Relaxed surfaces of Si3N4 (P31c)

Miller indices refer to the conventional cell with roughly a = 7.8 Å, c = 5.6 Å. A slab's termination, or an adsorbate's site, needn't be the most stable one. Unless it was free, the lattice is the bulk crystal's, which may come from another functional.

A (10-10) slab (32 N and 24 Si atoms), relaxed in r2SCAN with the first 20 atoms held:
56
Lattice="5.6195 0 0 0 7.7524 0 0 0 26.605" pbc="T T F"
Si 2.81 6.402 10.88
Si 2.81 1.572 11.263
N 4.087 2.717 11.533
N 1.278 2.187 11.839
N 3.122 0 11.915
N 2.593 5.123 12.04
N 5.403 5.083 12.017
Si 3.978 4.189 12.452
Si 1.168 5.193 13.031
Si 1.168 2.246 13.574
Si 2.81 7.531 13.603
N 1.278 6.725 13.848
N 2.593 1.423 14.13
N 5.403 1.423 14.176
N 1.165 3.876 14.153
N 3.975 3.876 14.153
N 4.087 6.725 14.459
Si 3.978 2.246 14.733
Si 0 7.531 14.704
Si 3.978 5.193 15.275
N 1.211 2.851 7.136
N 2.675 5.262 7.309
Si 1.225 6.131 7.327
Si 2.624 3.554 7.351
N 5.417 5.272 7.421
N 3.991 7.737 7.434
N 1.224 7.749 7.461
N 4.06 2.838 7.769
Si 5.614 3.604 7.959
Si 4.027 6.17 7.979
Si 3.994 1.249 8.53
Si 1.183 0.365 9.112
N 2.607 1.231 9.587
N 5.401 1.246 9.569
N 0.297 3.879 9.668
N 4.066 6.003 9.742
N 1.275 6.588 10.055
Si 5.607 5.442 10.329
Si 5.616 2.527 10.7
Si 1.217 4.192 15.837
N 2.598 5.123 16.296
N 5.433 5.1 16.254
N 0.298 0.015 16.37
N 4.095 2.195 16.524
N 1.331 2.725 16.766
Si 0.059 1.622 16.978
Si 0.071 6.367 17.362
Si 2.815 2.674 17.725
Si 2.81 5.385 18.046
N 4.163 6.512 18.245
N 1.391 6.374 18.484
Si 4.069 0.347 18.652
N 5.547 1.11 18.715
N 2.656 1.167 18.736
N 3.065 3.93 18.743
Si 1.325 0.196 19.242

A (10-10) slab (32 N and 24 Si atoms), relaxed in r2SCAN:
56
Lattice="5.6195 0 0 0 7.7524 0 0 0 26.9797" pbc="T T F"
N 4.128 6.539 7.351
Si 2.892 5.535 7.6
N 1.344 5.904 7.919
N 2.71 1.289 8.134
N 5.261 1.361 8.066
N 3.303 3.944 8.076
Si 3.972 2.438 8.239
Si 3.995 0.084 8.321
Si 1.162 1.34 8.921
Si 1.089 6.128 9.526
Si 2.629 3.778 9.725
N 1.181 2.877 9.813
N 1.1 0.029 10.088
N 3.944 7.679 10.112
N 4.024 2.779 10.249
N 5.31 5.311 10.195
N 2.456 5.307 10.381
Si 5.54 3.685 10.679
Si 3.911 6.12 10.789
Si 3.922 1.236 11.2
Si 1.104 0.325 11.784
N 2.543 1.222 12.228
N 5.332 1.266 12.206
N 0.161 3.891 12.366
N 4.024 6.108 12.52
N 1.194 6.618 12.757
Si 5.544 5.475 13.055
Si 5.52 2.529 13.386
Si 2.711 6.406 13.594
Si 2.734 1.598 13.925
N 4.004 2.742 14.223
N 1.214 2.232 14.46
N 2.971 0.015 14.614
N 2.522 5.142 14.774
N 5.353 5.098 14.752
Si 3.914 4.201 15.196
Si 1.112 5.112 15.779
Si 1.101 2.244 16.191
Si 2.731 7.561 16.301
N 5.266 1.431 16.599
N 1.214 6.655 16.731
N 2.5 1.435 16.785
N 1.134 3.802 16.868
N 3.91 3.905 16.892
N 3.991 6.753 17.167
Si 5.438 7.654 17.255
Si 3.899 2.251 17.453
Si 3.971 5.216 18.058
Si 1.185 3.96 18.658
Si 1.162 6.314 18.741
N 5.519 5.166 18.845
N 0.493 0.068 18.904
N 2.451 5.237 18.913
N 4.154 2.028 19.061
Si 0.082 1.659 19.38
N 1.318 2.663 19.629

A (11-20) slab (48 N and 36 Si atoms), relaxed in r2SCAN with the first 36 atoms held:
84
Lattice="5.6195 0 0 0 13.4275 0 0 0 25.3486" pbc="T T F"
Si 1.168 1.702 10.423
Si 3.978 11.726 10.423
N 1.165 0 10.736
N 3.975 0 10.736
N 3.122 4.476 10.736
N 0.313 8.952 10.736
Si 2.81 6.163 10.957
Si 0 7.264 10.957
N 1.278 6.408 11.764
N 4.087 7.02 11.764
N 1.278 2.62 11.896
N 4.087 10.808 11.896
Si 2.81 3.441 12.087
Si 0 9.987 12.087
Si 3.978 0.58 12.366
N 4.087 2.314 12.425
N 1.278 11.113 12.425
Si 1.168 12.848 12.366
Si 0 2.89 13.041
Si 2.81 10.537 13.041
N 5.403 0.023 13.19
N 2.593 13.405 13.19
Si 1.168 5.592 13.295
Si 3.978 7.836 13.295
N 2.593 4.6 13.366
N 5.403 4.577 13.405
N 5.403 8.827 13.366
N 2.593 8.85 13.405
Si 3.978 5.012 14.299
Si 1.168 8.415 14.299
N 0.313 2.238 14.612
N 1.165 6.714 14.612
N 3.975 6.714 14.612
N 3.122 11.19 14.612
Si 0 0.551 14.833
Si 2.81 12.877 14.833
N 0.391 2.269 6.723
N 3.201 11.159 6.723
Si 0.158 0.886 7.544
Si 2.967 12.541 7.544
N 4.157 0.281 7.925
Si 5.559 3.309 7.941
Si 2.749 10.118 7.941
N 1.347 13.146 7.925
N 4.164 4.192 8.06
N 1.354 9.235 8.06
N 1.314 4.372 8.482
N 4.123 9.056 8.482
Si 1.091 5.964 8.744
Si 3.901 7.464 8.744
Si 2.944 3.813 9.084
Si 0.134 9.615 9.084
N 5.488 1.983 9.329
N 2.515 6.722 9.307
N 5.324 6.705 9.307
N 2.678 11.444 9.329
Si 3.968 1.125 9.428
Si 1.158 12.303 9.428
N 2.623 2.157 9.576
N 5.433 11.271 9.576
N 4.043 0.406 15.634
N 1.233 13.022 15.634
N 4.036 4.062 15.728
N 1.226 9.366 15.728
Si 5.556 3.284 15.942
Si 2.746 10.144 15.942
N 1.071 4.5 16.337
Si 1.185 6.26 16.319
Si 3.995 7.167 16.319
N 3.881 8.928 16.337
Si 2.703 4.195 16.79
Si 5.513 9.232 16.79
N 2.793 6.096 17.016
N 5.603 7.332 17.016
Si 4.001 1.19 17.281
N 5.444 2.198 17.278
N 2.635 11.23 17.278
Si 1.191 12.237 17.281
N 2.672 2.476 17.486
N 5.482 10.952 17.486
Si 1.274 1.524 17.83
Si 4.084 11.904 17.83
N 1.333 0.024 18.391
N 4.143 13.404 18.391

A (0001) slab (32 N and 24 Si atoms), relaxed in r2SCAN with the first 28 atoms held:
56
Lattice="7.7524 0 0 -3.8762 6.7138 0 0 0 23.6433" pbc="T T F"
N -1.207 2.136 9.67
N 2.63 4.6 9.67
N -1.423 6.691 9.67
Si 1.351 3.441 9.886
Si -1.572 3.824 9.886
Si 0.221 6.163 9.886
N 0 4.476 10.199
N 0 0 11.051
Si 1.63 0.58 11.055
Si 6.435 1.122 11.055
Si 3.563 5.012 11.055
N 4.904 0.306 11.164
N 1.689 2.314 11.164
N 5.036 4.094 11.164
N 2.454 0.023 12.48
N 6.506 2.113 12.48
N 2.669 4.577 12.48
Si 4.097 0.551 12.696
Si 2.304 2.89 12.696
Si 5.227 3.273 12.696
N 3.876 2.238 13.008
N 0 0 13.861
Si -0.313 1.702 13.864
Si 2.559 5.592 13.864
Si -2.246 6.134 13.864
N 1.16 2.62 13.974
N -2.187 4.4 13.974
N 1.027 6.408 13.974
N -1.145 2.182 6.821
N 2.559 4.631 6.821
N -1.414 6.615 6.821
N 3.876 2.238 7.175
Si 3.845 0.532 7.332
Si 2.415 3.118 7.332
Si 5.369 3.064 7.332
N 0 0 8.197
Si -0.298 1.692 8.17
Si 2.56 5.61 8.17
Si -2.262 6.126 8.17
N 1.229 2.542 8.391
N -2.289 4.379 8.391
N 1.061 6.507 8.391
N -1.195 2.102 15.318
N 2.653 4.628 15.318
N -1.459 6.697 15.318
Si 1.365 3.445 15.56
Si -1.576 3.809 15.56
Si 0.21 6.174 15.56
N 0 4.476 15.758
Si 1.482 0.847 16.429
Si 6.278 0.859 16.429
Si 3.869 5.007 16.429
N 0 0 16.815
N 4.867 0.223 16.82
N 1.635 2.387 16.82
N 5.126 4.104 16.82

A (10-11) slab (48 N and 36 Si atoms), relaxed in r2SCAN with the first 30 atoms held:
84
Lattice="7.7524 0 0 3.8762 8.7552 0 0 0 26.3717" pbc="T T F"
N 6.545 5.106 10.893
N 7.752 2.551 11.169
N 6.545 0.026 11.481
Si 1.63 2.109 11.544
N 4.904 2.389 11.452
Si 6.435 1.693 11.892
N 9.442 6.202 11.925
N 2.454 3.45 12.279
Si 5.227 7.92 12.484
Si 6.435 5.217 12.606
N 1.689 0.849 12.741
Si 10.057 7.627 12.73
Si 4.097 3.185 12.784
Si 9.383 4.801 12.954
N 6.506 6.892 13.063
N 4.904 4.661 13.214
N 7.752 4.355 13.324
N 3.876 7.327 13.388
N 6.506 1.847 13.621
N 8.912 8.239 13.883
N 3.876 2.091 14.106
Si 4.097 5.833 14.232
Si 2.304 1.391 14.286
Si 7.439 3.052 14.419
N 2.454 5.289 14.404
Si 7.439 7.465 14.389
Si 5.227 1.097 14.531
N 1.16 2.418 15.092
N 6.545 8.713 15.203
N 7.752 6.158 15.478
N 3.96 7.62 6.679
N 8.919 7.337 7.256
N 3.225 5.068 7.44
Si 5.356 7.412 7.427
Si 10.493 6.765 7.474
N 1.552 2.635 7.705
N 6.4 8.639 7.911
Si 2.267 3.955 8.393
Si 4.712 4.617 8.357
Si 8.061 8.238 8.367
N 5.628 6.072 8.481
Si 1.648 1.262 8.59
Si 6.418 1.706 8.593
N 6.354 3.378 8.7
N 4.894 1.047 8.863
N 7.741 0.731 8.98
N 3.75 3.66 9.333
N 10.489 6.944 9.338
N 8.877 4.677 9.533
N 7.81 7.297 9.83
Si 4.036 2.131 9.972
Si 7.424 3.893 10.006
Si 6.269 6.584 10.02
Si 11.331 8.173 10.112
N 2.444 1.521 10.16
Si 9.156 6.255 10.18
N 5.069 7.58 10.799
N 6.554 3.643 15.798
N 4.877 5.997 15.781
Si 9.402 5.713 15.854
N 5.552 1.062 16.244
Si 6.412 5.311 16.162
N 10.181 7.09 16.571
Si 1.383 2.818 16.763
Si 2.584 0.068 16.914
Si 6.193 2.474 17.014
N 9.485 4.465 17.069
Si 4.048 6.791 17.102
N 2.668 1.743 17.343
Si 9.393 8.438 17.351
N 4.93 8.268 17.538
N 7.791 2.224 17.693
N 7.733 8.01 17.739
N 6.466 5.513 17.914
Si 7.746 0.638 18.228
N 5.091 3.12 18.172
N 3.834 5.734 18.446
Si 3.51 2.634 18.49
Si 7.715 6.487 18.5
N 6.303 0.159 18.739
Si 5.177 4.758 18.813
Si 2.255 4.956 18.785
N 8.888 5.984 19.447
N 2.74 3.541 19.569

A (21-30) slab (80 N and 60 Si atoms), relaxed in r2SCAN with the first 45 atoms held:
140
Lattice="5.6195 0 0 0 20.5109 0 0 0 26.0359" pbc="T T F"
N 1.278 5.372 10.85
N 4.087 1.227 10.974
N 1.278 0.626 11.09
N 2.593 7.766 11.168
N 5.403 7.812 11.159
Si 3.978 12.921 11.306
N 1.165 14.651 11.292
N 3.975 14.651 11.292
Si 2.81 4.923 11.563
N 1.278 17.443 11.935
Si 2.81 18.285 11.968
N 0.313 10.255 12.137
N 2.593 3.335 12.24
N 5.403 3.305 12.206
Si 3.978 2.318 12.324
N 4.087 17.242 12.513
Si 1.168 0.114 12.748
Si 0 8.64 12.673
Si 3.978 15.528 12.783
Si 2.81 7.559 12.882
N 4.087 12.297 12.925
N 3.122 5.86 12.983
Si 1.168 14.39 13.002
Si 0 17.924 13.008
N 2.593 19.665 13.004
N 5.403 19.65 13.048
Si 1.168 3.077 13.2
Si 0 11.527 13.268
N 1.278 12.697 13.388
N 4.087 8.552 13.511
N 1.278 7.952 13.627
N 2.593 15.092 13.705
N 5.403 15.137 13.697
N 1.165 1.465 13.829
N 3.975 1.465 13.829
Si 3.978 20.246 13.843
Si 2.81 12.248 14.101
N 1.278 4.257 14.473
Si 2.81 5.099 14.505
N 5.403 10.63 14.743
N 0.313 17.581 14.675
N 2.593 10.66 14.778
Si 3.978 9.643 14.861
N 4.087 4.057 15.051
Si 0 15.966 15.211
N 5.554 8.695 6.838
N 1.201 2.648 6.86
N 0.333 16.099 6.923
Si 2.618 3.23 7.325
N 4.056 2.415 7.442
N 2.701 9.18 7.411
Si 4.141 8.421 7.534
Si 3.989 0.534 7.62
N 3.337 11.794 7.696
Si 5.588 3.116 7.866
N 2.653 4.892 7.86
N 5.402 4.903 7.903
Si 5.592 17.365 7.95
N 4.194 18.3 7.883
Si 1.139 8.831 7.96
Si 0.14 14.858 7.968
Si 1.21 5.714 8.163
N 1.349 18.48 8.221
Si 1.161 20.097 8.323
Si 2.987 13.152 8.51
N 4.173 14.399 8.528
Si 2.881 10.536 8.642
N 1.336 13.823 8.582
N 2.571 0.445 8.662
N 5.401 0.434 8.674
Si 4.023 5.547 8.75
N 1.22 7.223 8.803
N 4.012 7.22 8.787
Si 2.948 18.08 8.955
N 1.242 10.058 9.233
N 0.287 2.926 9.582
N 5.507 16.386 9.553
N 2.658 16.547 9.731
N 4.146 9.816 9.753
Si 4.016 15.522 9.818
Si 5.614 1.329 10.166
Si 3.985 8.177 10.238
Si 1.159 13.295 10.229
N 2.689 12.527 10.263
Si 2.83 0.21 10.388
N 4.078 4.925 10.364
Si 0.033 10.581 10.37
N 3.099 19.043 10.442
Si 1.172 7.096 10.502
N 5.433 12.296 10.553
Si 1.211 16.259 10.645
Si 5.61 4.173 10.743
Si 3.988 2.323 15.348
Si 1.196 7.462 15.312
Si 2.794 14.9 15.414
N 2.618 6.497 15.517
N 3.132 13.198 15.511
N 4.08 19.631 15.485
Si 1.216 1.242 15.563
Si 0.021 4.519 15.647
Si 1.176 10.386 15.684
Si 0 18.882 15.811
N 5.505 6.409 15.877
N 1.269 20.044 15.943
N 4.08 15.881 16.038
N 2.635 1.899 16.23
N 5.504 2.155 16.165
N 1.241 15.183 16.21
Si 3.94 7.119 16.374
N 1.204 8.817 16.364
N 4.018 8.812 16.356
Si 2.804 19.628 16.728
N 1.244 11.595 16.914
Si 2.747 12.411 16.976
N 2.627 17.968 17.317
N 5.444 17.952 17.296
N 0.29 4.42 17.37
N 3.933 11.342 17.515
Si 4.017 16.94 17.472
Si 0.054 6.022 17.819
Si 0.009 2.744 17.889
Si 4.01 9.675 17.897
Si 2.805 1.682 18.05
N 4.061 6.598 18.016
Si 5.537 11.697 17.976
Si 1.184 14.64 17.963
Si 1.234 17.304 17.961
N 3.054 0.018 18.137
Si 1.186 8.8 18.127
N 2.627 13.666 18.145
N 5.486 13.452 18.386
N 1.169 7.076 18.531
N 4.15 2.486 18.611
N 5.59 9.933 18.597
Si 4.075 14.417 18.564
N 1.359 2.205 18.702
N 2.767 8.96 18.809
N 4.09 16.001 18.848
N 1.219 15.99 18.916
Si 2.86 7.189 19.171

A (10-12) slab (64 N and 48 Si atoms), relaxed in r2SCAN with the first 46 atoms held:
112
Lattice="7.7524 0 0 0 14.556 0 0 0 24.07" pbc="T T F"
Si 6.435 1.486 10.287
N 2.669 5.224 10.268
N 6.506 12.523 10.259
Si 1.63 0.986 10.497
N 0 0.45 10.717
N 4.904 0.775 10.703
N 3.876 7.728 10.717
Si 2.304 11.89 10.759
N 3.876 12.612 10.795
Si 5.506 7.195 10.944
N 1.027 7.489 10.939
Si 5.227 11.537 10.907
Si 5.227 4.104 10.971
Si 2.304 3.751 11.119
N 6.506 2.951 11.219
Si 2.559 6.694 11.154
N 2.669 10.25 11.21
Si 7.439 13.437 11.378
N 3.876 3.27 11.659
N 5.565 5.636 11.715
N 1.16 12.632 11.833
N 2.454 1.022 12.026
Si 4.097 1.593 12.022
N 6.33 8.258 12.044
N 1.16 3.995 12.402
Si 0.221 7.855 12.447
N 5.565 10.991 12.52
Si 7.439 3.106 12.656
N 2.63 6.33 12.851
Si 2.559 9.849 12.879
N 6.545 13.587 12.86
Si 5.506 9.348 13.089
N 0 1.535 13.309
N 3.876 8.813 13.309
N 1.027 9.138 13.295
Si 6.181 5.697 13.351
N 0 6.419 13.387
Si 1.63 1.001 13.536
N 4.904 1.296 13.531
Si 1.351 5.344 13.498
Si 1.351 12.467 13.563
Si 6.435 0.501 13.746
Si 6.181 12.114 13.711
N 6.545 4.057 13.802
N 2.63 11.314 13.811
Si 3.563 7.244 13.969
N 6.265 5.938 6.928
N 1.234 1.687 7.253
N 5.428 8.776 7.389
Si 7.746 5.712 7.536
N 2.793 4.048 7.612
Si 7.635 0.989 7.727
Si 5.478 7.187 7.802
N 7.02 11.24 7.878
N 3.814 6.623 8.047
Si 2.53 7.674 8.043
N 7.749 13.857 7.952
N 0.135 4.143 8.117
N 0.994 6.97 8.119
Si 1.609 3.066 8.164
N 4.974 13.578 8.311
Si 6.332 3.61 8.413
Si 6.076 9.844 8.448
Si 6.409 12.766 8.495
N 6.449 1.894 8.577
N 2.429 9.253 8.599
Si 0.767 10.509 8.588
Si 1.504 13.459 8.575
Si 3.521 5.005 8.699
N 1.657 11.88 9.123
N 5.075 4.31 9.258
N 7.574 9.348 9.286
N 6.309 7.041 9.448
N 2.49 14.459 9.444
Si 0.121 7.716 9.503
N 4.974 10.237 9.767
Si 4.211 13.985 9.75
N 1.693 2.611 9.921
Si 3.531 9.341 10.008
N 7.751 11.625 14.227
N 1.695 13.996 14.316
N 5.023 6.446 14.447
N 2.404 2.16 14.577
N 6.291 9.424 14.64
Si 0.214 9.965 14.666
Si 4.05 1.769 14.983
N 5.085 12.283 14.955
N 1.68 4.793 15.118
Si 3.57 11.496 15.284
N 6.305 0.104 15.487
Si 6.477 3.754 15.538
N 2.629 7.408 15.482
Si 1.594 3.112 15.807
N 4.919 2.995 15.859
Si 4.75 13.68 15.868
N 3.749 0.454 16.006
N 7.696 2.572 15.976
Si 2.406 9.004 16.027
Si 5.341 9.033 15.979
N 3.855 9.907 16.012
Si 2.521 5.839 16.12
N 0.99 9.729 16.125
Si 2.23 14.089 16.063
Si 5.472 6.31 16.249
Si 7.575 0.896 16.288
N 6.601 5.133 16.424
N 3.193 12.698 16.409
Si 3.914 3.812 16.922
N 3.954 5.51 16.931
N 1.029 0.136 17.018
N 5.532 7.81 16.975
N 2.427 3.276 17.238

A (21-31) slab (80 N and 60 Si atoms), relaxed in r2SCAN with the first 52 atoms held:
140
Lattice="9.5749 0 0 -3.4578 13.2083 0 0 0 25.0874" pbc="T T F"
N 8.725 0.325 10.414
Si -2.748 12.771 10.468
N 0.639 5.484 10.624
Si 2.123 8.675 10.7
N 4.604 1.355 10.904
N -0.844 10.102 10.869
Si 0.474 11.223 10.858
N 1.954 10.368 11.052
N 3.327 5.517 11.205
Si 5.004 5.068 11.254
N 6.093 6.411 11.289
N 4.71 10.545 11.485
N 7.043 2.252 11.578
N 0.618 2.921 11.739
N -1.042 7.435 11.749
Si 7.823 0.719 11.824
N -2.493 12.062 12.026
Si 0.217 4.593 12.058
Si 3.158 11.081 12.086
N 3.061 12.815 12.115
Si -1.099 9.082 12.243
N 0.305 12.35 12.169
Si 4.966 0.392 12.294
N 2.107 7.899 12.256
N 8.115 4.768 12.474
Si 7.37 6.35 12.455
Si 2.583 6.265 12.6
Si 6.014 10.828 12.6
N 5.427 4.243 12.726
Si 6.986 3.48 12.781
N 6.916 9.402 12.937
Si -1.175 12.593 13.012
N 8.891 0.812 13.182
Si 0.634 1.933 13.171
N 1.306 5.274 13.217
N 2.114 1.078 13.365
N 0.029 9.435 13.518
Si 1.706 8.986 13.566
N 2.795 10.33 13.602
N 4.869 1.255 13.798
N 3.745 6.171 13.891
Si 4.525 4.638 14.137
N 6.895 6.839 14.052
N 5.235 11.353 14.062
N 7.242 2.772 14.338
Si 3.317 1.791 14.399
N 3.22 3.525 14.428
Si 6.493 8.511 14.37
N 0.465 3.06 14.482
Si 1.668 4.31 14.607
N -1.191 11.817 14.569
Si 5.178 13 14.555
N 1.801 2.732 6.743
N 0.445 7.622 6.946
N 3.755 8.172 7.057
N 1.652 12.571 7.072
N 4.283 4.077 7.336
Si 1.221 6.311 7.448
N 8.605 0.061 7.585
N 7.005 4.425 7.614
N 0.196 4.966 7.572
Si 3.17 2.943 7.666
Si 3.346 9.576 7.74
Si 0.761 3.352 7.831
Si 5.333 0.755 7.875
N 1.774 10.044 7.911
Si -1.387 5.395 8.009
Si 0.776 11.441 7.968
Si 0.526 8.851 8.058
N -0.661 10.114 8.108
N 3.887 1.518 8.346
Si 5.49 4.67 8.284
Si 5.488 11.867 8.264
Si 3.852 7.23 8.414
N 2.507 6.127 8.535
N 4.511 10.553 8.521
N 5.287 6.39 8.744
Si 8.281 1.121 8.823
N 6.556 1.475 8.865
N -0.238 2.485 8.95
N -1.516 6.626 9.196
N 2.068 3.516 9.311
N -2.737 11.557 9.268
Si -1.802 10.089 9.395
N 0.396 12.224 9.496
Si 6.471 7.128 9.731
N 0.814 8.152 9.714
N 6.469 8.894 9.726
Si 3.466 0.69 9.778
N 3.623 8.442 9.829
Si 2.209 5.125 9.912
N 5.431 3.98 9.974
Si 4.896 9.619 9.981
Si 1.027 2.392 10.146
N 1.816 0.855 10.232
Si 5.862 2.357 10.255
Si -0.227 6.941 10.305
Si 4.071 10.291 14.781
Si 6.189 1.555 14.903
N 4.816 8.678 14.859
Si -0.722 10.196 14.866
Si 3.629 7.399 15.067
N 2.107 8.189 15.079
Si 8.577 3.314 15.31
N 7.136 0.164 15.356
N 5.573 4.711 15.518
Si 6.902 5.78 15.454
N -1.988 9.198 15.53
N -1.157 5.002 15.705
N 0.172 0.15 15.852
N 2.922 1.016 15.924
Si -1.646 12.828 15.982
N 1.597 5.189 16.117
N 0.444 10.1 16.154
N 5.417 2.057 16.382
N 3.699 10.792 16.421
Si 1.27 8.623 16.566
N 3.878 6.68 16.662
Si 4.319 0.887 16.816
N 6.725 6.958 16.791
N -0.033 7.439 16.786
Si -1.58 8.114 16.761
N 8.608 2.55 16.884
Si 0.069 5.657 16.859
Si 3.345 12.439 16.867
Si 8.649 0.87 17.001
Si 5.358 3.728 17.049
Si 3.067 5.182 16.962
Si 0.31 11.444 17.133
N 1.585 12.589 17.2
Si 5.223 7.469 17.355
N -1.146 12.083 17.4
N 3.773 3.902 17.598
Si 3.635 9.55 17.633
Si 8.123 3.913 17.94
N 2.152 8.961 17.935
N 4.307 13.152 18.01
N 6.534 4.057 18.149
N 5.064 8.877 18.127
N -0.239 4.947 18.312

A (3-1-21) slab (80 N and 60 Si atoms), relaxed in r2SCAN with the first 51 atoms held:
140
Lattice="9.5749 0 0 3.4578 13.2083 0 0 0 25.5448" pbc="T T F"
N 10.247 12.803 10.622
Si 6.869 5.48 10.73
N 5.3 4.777 10.793
Si 9.354 11.341 10.91
N 8.125 4.345 11.126
N 2.118 1.213 11.344
Si 3.515 2.264 11.296
N 3.668 9.87 11.318
Si 11.816 13.087 11.268
N 4.971 1.355 11.517
N 6.529 9.506 11.485
N 10.418 10.102 11.482
N 8.471 1.545 11.747
Si 7.705 8.241 11.686
N 10.203 6.192 11.861
N 3.482 6.411 11.902
N 6.981 6.704 11.957
N 8.178 11.776 12.115
Si 4.392 4.985 12.262
N 3.338 3.596 12.395
Si 9.179 4.899 12.407
N 5.317 11.806 12.514
Si 6.775 10.858 12.568
N 12.067 12.062 12.639
Si 3.814 10.945 12.653
Si 4.967 0.168 12.775
Si 2.006 0.285 12.811
Si 2.026 6.656 12.804
N 10.088 3.513 12.935
Si 10.167 9.398 13.042
N 8.598 8.695 13.106
Si 9.194 2.051 13.223
N 11.423 8.263 13.439
N 3.509 0.58 13.631
Si 2.081 3.797 13.581
Si 6.813 6.182 13.608
N 5.416 5.132 13.657
N 6.369 0.216 13.798
N 0.684 0.812 13.795
N 8.269 5.274 13.83
Si 11.003 12.159 13.999
N 2.194 5.463 14.059
N 3.926 10.11 14.174
N 6.78 10.33 14.215
N 10.279 10.622 14.27
N 8.018 2.486 14.428
Si 7.69 8.903 14.575
N 6.636 7.514 14.708
Si 2.902 8.818 14.719
N 5.158 2.516 14.827
Si 6.616 1.568 14.88
N 9.528 1.708 6.737
Si 0.734 0.382 7.219
N 7.158 11.729 7.224
N 10.154 11.949 7.339
N 3.827 12.025 7.278
N 1.565 3.952 7.436
Si 9.812 2.973 7.768
N 8.282 3.991 7.81
N 5.382 4.05 7.927
N 9.997 9.042 7.899
Si 10.736 10.525 7.862
Si 8.624 12.113 7.927
Si 6.774 3.3 8.218
Si 8.499 5.602 8.267
N 7.057 8.955 8.297
Si 6.602 10.687 8.329
N 1.984 0.817 8.472
Si 1.801 5.151 8.453
N 4.929 0.513 8.732
Si 3.51 1.379 8.692
Si 6.276 7.635 8.889
Si 8.724 9.201 8.91
Si 3.738 11.598 8.875
N 9.986 5.991 9.01
N 7.1 6.187 9.116
N 11.972 10.513 9.059
N 3.261 5.588 9.17
Si 4.452 4.271 9.299
N 5.213 10.71 9.282
N 8.466 10.879 9.446
N 6.986 2.255 9.538
N 9.782 2.542 9.539
N 3.626 2.783 9.651
N 4.885 7.892 9.776
Si 1.059 1.096 9.962
Si 5.922 0.991 10.102
N 3.505 12.902 10.085
N 11.626 7.898 10.23
Si 3.478 6.938 10.272
N 8.756 8.134 10.316
Si 10.115 7.089 10.367
Si 8.38 2.729 10.493
Si 5.114 9.528 10.508
Si 11.758 9.599 10.488
Si 3.667 1.612 15.017
N 2.349 2.772 14.968
Si 8.243 4.058 15.047
Si 5.312 4.193 15.162
Si 5.348 10.551 15.169
N 3.841 7.481 15.291
Si 0.443 0.076 15.353
N 11.879 12.655 15.401
Si 2.977 6.013 15.506
N 5.144 12.146 15.787
Si 10.015 10.161 15.933
N 9.626 4.078 15.994
N 6.859 4.489 15.972
Si 5.44 7.688 16.007
N 8.549 9.232 16.032
N 3.992 4.792 16.111
N 11.462 9.162 16.131
Si 1.213 2.835 16.296
N 5.671 9.359 16.407
N 3.769 0.752 16.487
N 6.585 1.094 16.539
N 0.582 1.305 16.581
N 1.737 6.379 16.666
N 10 11.463 17.034
Si 11.025 12.929 16.957
Si 7.068 5.735 17.107
Si 6.213 12.681 17.142
Si 10.207 5.148 17.175
Si 11.156 7.949 17.245
N 5.802 6.696 17.289
Si 7.181 9.593 17.293
Si 3.543 3.836 17.46
N 7.239 11.293 17.514
Si 5.124 1.33 17.574
N 1.825 3.85 17.643
N 8.681 5.996 17.758
N 4.712 2.904 17.995
Si 8.701 11.954 17.992
Si 0.452 0.374 18.081
N 11.996 13.012 18.305
Si 8.805 7.68 18.409
N 5.388 13.105 18.545
N 10.369 8.112 18.638
N 7.548 8.661 18.604
N 5.329 0.153 18.755
